Relaxed surfaces of Li2Si2O5 (Ccc2)

Miller indices refer to the conventional cell with roughly a = 5.8 Å, b = 14.6 Å, c = 4.8 Å. A slab's termination, or an adsorbate's site, needn't be the most stable one. Unless it was free, the lattice is the bulk crystal's, which may come from another functional.

A (010) slab (8 Li, 20 O and 8 Si atoms), relaxed in r2SCAN:
36
Lattice="4.7789 0 0 0 5.8047 0 0 0 27.0176" pbc="T T F"
Li 4.778 2.11 7.167
Li 2.389 3.694 7.167
O 1.84 1.954 7.278
O 4.229 3.85 7.278
O 3.94 0.556 8.135
O 1.55 5.249 8.135
Si 2.333 0.896 8.333
Si 4.722 4.908 8.333
O 2.092 1.368 9.862
O 4.481 4.437 9.862
Si 2.376 1.988 11.327
Si 4.765 3.817 11.327
O 3.98 2.362 11.448
O 1.591 3.443 11.448
O 1.935 0.997 12.478
O 4.324 4.808 12.478
Li 0 0.883 12.665
Li 2.39 4.922 12.665
Li 2.39 0.883 14.353
Li 0 4.922 14.353
O 4.324 0.997 14.54
O 1.935 4.808 14.54
O 1.591 2.362 15.57
O 3.98 3.443 15.57
Si 4.765 1.988 15.69
Si 2.376 3.817 15.69
O 4.481 1.368 17.155
O 2.092 4.437 17.155
Si 4.722 0.896 18.684
Si 2.333 4.908 18.684
O 1.55 0.556 18.882
O 3.94 5.249 18.882
O 4.229 1.954 19.74
O 1.84 3.85 19.74
Li 2.389 2.11 19.85
Li 4.778 3.694 19.85
